Relaxed structures: I4/mcm Hf2Si(101) on Pm-3m MgAg(100)

4 cells of Hf2Si(101) on 10 of MgAg(100), with [010] along [010]; the film is strained by +0.5% and −1.4% in the plane and +0.2% along its normal. The learned potential PET-MAD placed the film on the substrate, for up to three pairs of terminations. DFT then relaxed up to 6 Å on each side of the interface, with the rest of the substrate held and the rest of the film rigid, and the same atoms of each slab alone.

The interface (40 Ag, 48 Hf, 40 Mg and 24 Si atoms), relaxed in r2SCAN+rVV10:
152
Lattice="6.5716 0 0 0 16.4291 0 0 0 38.4" pbc="T T F"
Mg -0.001 0 7.317
Mg 3.285 0 7.317
Mg -0.001 3.285 7.317
Mg 3.285 3.285 7.317
Mg -0.001 6.571 7.317
Mg 3.285 6.571 7.317
Mg -0.001 9.857 7.317
Mg 3.285 9.857 7.317
Mg -0.001 13.143 7.317
Mg 3.285 13.143 7.317
Ag 1.643 1.644 8.863
Ag 4.929 1.644 8.863
Ag 1.643 4.93 8.863
Ag 4.929 4.93 8.863
Ag 1.643 8.215 8.863
Ag 4.929 8.215 8.863
Ag 1.643 11.501 8.863
Ag 4.929 11.501 8.863
Ag 1.643 14.787 8.863
Ag 4.929 14.787 8.863
Mg 0 0 10.531
Mg 3.286 0 10.531
Mg 0 3.285 10.531
Mg 3.286 3.285 10.531
Mg 0 6.571 10.531
Mg 3.286 6.571 10.531
Mg 0 9.857 10.531
Mg 3.286 9.857 10.531
Mg 0 13.143 10.531
Mg 3.286 13.143 10.531
Ag 1.643 1.643 12.13
Ag 4.929 1.643 12.13
Ag 1.643 4.929 12.13
Ag 4.929 4.929 12.13
Ag 1.643 8.214 12.13
Ag 4.929 8.214 12.13
Ag 1.643 11.5 12.13
Ag 4.929 11.5 12.13
Ag 1.643 14.786 12.13
Ag 4.929 14.786 12.13
Mg 0 0 13.773
Mg 3.286 0 13.773
Mg 0 3.286 13.773
Mg 3.286 3.286 13.773
Mg 0 6.572 13.773
Mg 3.286 6.572 13.773
Mg 0 9.857 13.773
Mg 3.286 9.857 13.773
Mg 0 13.143 13.773
Mg 3.286 13.143 13.773
Ag 1.584 5.025 15.332
Ag 4.957 14.71 15.322
Ag 1.698 1.583 15.421
Ag 4.849 1.706 15.412
Ag 4.981 8.201 15.403
Ag 1.619 11.477 15.363
Ag 1.587 14.799 15.44
Ag 5.044 4.989 15.514
Ag 1.623 8.166 15.542
Ag 4.92 11.514 15.471
Mg 6.441 0.069 16.904
Mg 3.149 3.463 16.874
Mg 3.198 13.178 17.023
Mg 0.123 3.262 17.138
Mg 3.3 9.861 17.096
Mg 6.553 9.881 17.148
Mg 3.472 16.194 17.098
Mg 3.393 6.631 17.185
Mg 6.511 13.08 17.175
Mg 0.213 6.446 17.383
Ag 4.583 1.923 18.441
Ag 1.767 1.316 18.46
Ag 4.783 11.517 18.495
Ag 1.387 14.828 18.45
Ag 4.939 4.851 18.574
Ag 1.733 8.402 18.599
Ag 5.233 7.979 19.249
Ag 1.987 11.987 19.294
Ag 1.994 3.999 19.357
Ag 5.45 15.977 19.437
Hf 3.35 14.477 20.409
Hf 0.001 2.284 20.47
Hf 3.213 6.374 20.466
Hf 6.545 10.38 20.455
Si 1.102 16.125 20.727
Si 4.284 3.777 20.768
Si 4.325 12.001 20.848
Si 0.964 7.876 20.859
Hf 3.204 9.548 21.034
Hf 6.541 13.607 21.022
Hf 3.279 1.279 21.115
Hf 6.494 5.43 21.106
Hf 2.035 3.834 22.42
Hf 5.285 7.949 22.418
Hf 2.042 12.033 22.415
Hf 5.375 16.126 22.417
Si 1.058 1.282 22.775
Si 4.309 5.391 22.768
Si 1.034 9.488 22.781
Si 4.342 13.595 22.781
Hf 5.356 2.848 23.139
Hf 2.083 15.159 23.112
Hf 2.053 6.944 23.172
Hf 5.348 11.043 23.164
Hf 3.283 1.29 24.432
Hf 6.549 5.398 24.442
Hf 3.265 9.51 24.446
Hf 0.001 13.619 24.43
Si 1.029 2.86 24.805
Si 4.307 6.973 24.809
Si 1.025 11.079 24.809
Si 4.316 15.183 24.802
Hf 6.563 0.336 25.177
Hf 3.27 4.45 25.183
Hf 6.551 8.557 25.18
Hf 3.269 12.661 25.172
Hf 5.337 2.878 26.444
Hf 2.051 6.985 26.444
Hf 5.337 11.092 26.444
Hf 2.051 15.2 26.444
Si 4.306 0.345 26.845
Si 1.02 4.453 26.845
Si 4.306 8.56 26.845
Si 1.02 12.667 26.845
Hf 2.056 1.921 27.217
Hf 5.342 6.029 27.217
Hf 2.056 10.136 27.217
Hf 5.342 14.243 27.217
Hf 6.547 0.368 28.503
Hf 3.261 4.475 28.503
Hf 6.547 8.583 28.503
Hf 3.261 12.69 28.503
Si 4.298 1.938 28.847
Si 1.012 6.045 28.847
Si 4.298 10.152 28.847
Si 1.012 14.26 28.847
Hf 6.557 3.502 29.282
Hf 3.271 7.609 29.282
Hf 6.557 11.717 29.282
Hf 3.271 15.824 29.282
Hf 2.062 1.866 30.439
Hf 5.348 5.973 30.439
Hf 2.062 10.081 30.439
Hf 5.348 14.188 30.439
Si 4.245 3.508 31
Si 0.959 7.615 31
Si 4.245 11.722 31
Si 0.959 15.829 31
Hf 5.369 1.013 31.14
Hf 2.084 5.12 31.14
Hf 5.369 9.227 31.14
Hf 2.084 13.335 31.14

The strained slab of I4/mcm Hf2Si(101) alone (48 Hf and 24 Si atoms), relaxed in r2SCAN+rVV10:
72
Lattice="6.5716 0 0 0 16.4291 0 0 0 24" pbc="T T F"
Hf 0.056 2.264 6.688
Hf 3.341 6.371 6.688
Hf 0.055 10.478 6.688
Hf 3.341 14.585 6.688
Si 4.358 3.805 6.852
Si 1.073 7.913 6.852
Si 4.358 12.02 6.852
Si 1.073 16.127 6.852
Hf 3.273 1.318 7.384
Hf 6.559 5.425 7.384
Hf 3.273 9.533 7.384
Hf 6.559 13.64 7.384
Hf 2.075 3.802 8.54
Hf 5.36 7.909 8.54
Hf 2.075 12.017 8.54
Hf 5.36 16.124 8.54
Si 1.061 1.253 8.97
Si 4.347 5.36 8.97
Si 1.061 9.468 8.97
Si 4.347 13.575 8.97
Hf 5.383 2.825 9.315
Hf 2.097 6.933 9.315
Hf 5.383 11.04 9.315
Hf 2.097 15.147 9.315
Hf 3.296 1.287 10.615
Hf 0.01 5.395 10.615
Hf 3.296 9.502 10.615
Hf 0.01 13.609 10.615
Si 1.051 2.857 10.976
Si 4.337 6.964 10.976
Si 1.051 11.072 10.976
Si 4.337 15.179 10.976
Hf 0.006 0.343 11.366
Hf 3.292 4.45 11.366
Hf 0.006 8.557 11.366
Hf 3.292 12.664 11.366
Hf 5.357 2.873 12.619
Hf 2.071 6.98 12.619
Hf 5.357 11.087 12.619
Hf 2.071 15.195 12.619
Si 4.326 0.34 13.02
Si 1.04 4.448 13.02
Si 4.326 8.555 13.02
Si 1.04 12.662 13.02
Hf 2.077 1.917 13.392
Hf 5.362 6.024 13.392
Hf 2.077 10.131 13.392
Hf 5.362 14.238 13.392
Hf 6.568 0.363 14.678
Hf 3.282 4.47 14.678
Hf 6.568 8.578 14.678
Hf 3.282 12.685 14.678
Si 4.318 1.933 15.022
Si 1.032 6.04 15.022
Si 4.318 10.147 15.022
Si 1.032 14.255 15.022
Hf 0.006 3.497 15.457
Hf 3.292 7.604 15.457
Hf 0.006 11.712 15.457
Hf 3.292 15.819 15.457
Hf 2.083 1.861 16.614
Hf 5.368 5.968 16.614
Hf 2.083 10.076 16.614
Hf 5.368 14.183 16.614
Si 4.265 3.503 17.176
Si 0.979 7.61 17.176
Si 4.265 11.717 17.176
Si 0.979 15.825 17.176
Hf 5.39 1.008 17.315
Hf 2.104 5.115 17.315
Hf 5.39 9.222 17.315
Hf 2.104 13.33 17.315

The interface (40 Ag, 48 Hf, 40 Mg and 24 Si atoms), relaxed in r2SCAN+rVV10:
152
Lattice="6.5716 0 0 0 16.4291 0 0 0 38.4" pbc="T T F"
Ag 1.641 1.643 7.279
Ag 4.927 1.643 7.279
Ag 1.641 4.929 7.279
Ag 4.927 4.929 7.279
Ag 1.641 8.215 7.279
Ag 4.927 8.215 7.279
Ag 1.641 11.501 7.279
Ag 4.927 11.501 7.279
Ag 1.641 14.786 7.279
Ag 4.927 14.786 7.279
Mg 3.284 -0.001 8.824
Mg 6.57 -0.001 8.824
Mg 3.284 3.285 8.824
Mg 6.57 3.285 8.824
Mg 3.284 6.571 8.824
Mg 6.57 6.571 8.824
Mg 3.284 9.857 8.824
Mg 6.57 9.857 8.824
Mg 3.284 13.142 8.824
Mg 6.57 13.142 8.824
Ag 1.641 1.644 10.489
Ag 4.927 1.644 10.489
Ag 1.641 4.93 10.489
Ag 4.927 4.93 10.489
Ag 1.641 8.215 10.489
Ag 4.927 8.215 10.489
Ag 1.641 11.501 10.489
Ag 4.927 11.501 10.489
Ag 1.641 14.787 10.489
Ag 4.927 14.787 10.489
Mg 0 0 12.105
Mg 3.286 0 12.105
Mg 0 3.286 12.105
Mg 3.286 3.286 12.105
Mg 0 6.572 12.105
Mg 3.286 6.572 12.105
Mg 0 9.857 12.105
Mg 3.286 9.857 12.105
Mg 0 13.143 12.105
Mg 3.286 13.143 12.105
Ag 1.643 1.643 13.748
Ag 4.929 1.643 13.748
Ag 1.643 4.929 13.748
Ag 4.929 4.929 13.748
Ag 1.643 8.214 13.748
Ag 4.929 8.214 13.748
Ag 1.643 11.5 13.748
Ag 4.929 11.5 13.748
Ag 1.643 14.786 13.748
Ag 4.929 14.786 13.748
Mg 6.554 6.673 15.345
Mg 3.193 9.908 15.344
Mg 0.14 3.025 15.396
Mg 3.219 3.204 15.435
Mg 3.311 6.503 15.366
Mg 0.039 9.815 15.369
Mg 3.348 13.208 15.406
Mg 6.423 13.335 15.448
Mg 6.532 16.371 15.504
Mg 3.282 0.008 15.592
Ag 1.477 11.747 16.728
Ag 5.136 4.631 16.751
Ag 1.448 4.93 16.806
Ag 4.734 8.34 16.838
Ag 5.099 11.434 17.123
Ag 4.97 1.752 17.163
Ag 1.711 14.763 17.237
Ag 1.923 7.772 17.433
Ag 5.733 14.778 18.204
Ag 2.652 2.622 18.32
Mg 0.586 0.769 18.4
Mg 6.139 6.577 18.37
Mg 2.887 10.34 18.359
Mg 0.057 9.489 18.486
Mg 3.527 13.229 18.497
Mg 3.386 5.322 18.553
Mg 3.623 16.408 19.061
Mg 0.402 3.963 19.233
Mg 0.359 12.406 19.197
Mg 3.796 8.078 19.496
Hf 4.788 2.48 20.44
Hf 1.536 14.863 20.483
Hf 1.565 6.642 20.584
Hf 4.858 10.791 20.592
Si 2.623 4.098 20.832
Si 2.618 12.306 20.829
Si 5.897 16.424 20.764
Si 5.953 8.211 20.875
Hf 1.558 1.59 21.165
Hf 4.867 5.683 21.22
Hf 1.587 9.803 21.225
Hf 4.84 13.936 21.185
Hf 0.354 4.086 22.437
Hf 0.345 12.327 22.442
Hf 3.628 16.421 22.414
Hf 3.652 8.204 22.499
Si 5.902 1.559 22.799
Si 2.615 13.891 22.824
Si 2.632 5.661 22.867
Si 5.921 9.784 22.874
Hf 3.65 3.117 23.189
Hf 0.373 7.237 23.247
Hf 3.644 11.361 23.232
Hf 0.347 15.458 23.18
Hf 1.566 1.577 24.485
Hf 4.862 5.677 24.502
Hf 1.581 9.796 24.51
Hf 4.858 13.91 24.495
Si 2.607 15.478 24.85
Si 5.896 3.145 24.854
Si 2.617 7.252 24.883
Si 5.903 11.373 24.869
Hf 4.852 0.628 25.227
Hf 1.567 4.726 25.246
Hf 1.57 12.958 25.242
Hf 4.859 8.844 25.261
Hf 3.635 3.163 26.502
Hf 0.349 7.271 26.502
Hf 3.635 11.378 26.502
Hf 0.349 15.485 26.502
Si 2.605 0.631 26.904
Si 5.89 4.738 26.904
Si 2.605 8.845 26.904
Si 5.89 12.953 26.904
Hf 0.355 2.207 27.275
Hf 3.641 6.314 27.275
Hf 0.355 10.422 27.275
Hf 3.641 14.529 27.275
Hf 4.846 0.654 28.561
Hf 1.56 4.761 28.561
Hf 4.846 8.868 28.561
Hf 1.56 12.976 28.561
Si 2.596 2.224 28.905
Si 5.882 6.331 28.905
Si 2.596 10.438 28.905
Si 5.882 14.545 28.905
Hf 4.856 3.788 29.341
Hf 1.57 7.895 29.341
Hf 4.856 12.002 29.341
Hf 1.57 16.11 29.341
Hf 0.361 2.152 30.497
Hf 3.647 6.259 30.497
Hf 0.361 10.366 30.497
Hf 3.647 14.473 30.497
Si 2.543 3.793 31.059
Si 5.829 7.901 31.059
Si 2.543 12.008 31.059
Si 5.829 16.115 31.059
Hf 3.668 1.298 31.198
Hf 0.382 5.406 31.198
Hf 3.668 9.513 31.198
Hf 0.382 13.62 31.198
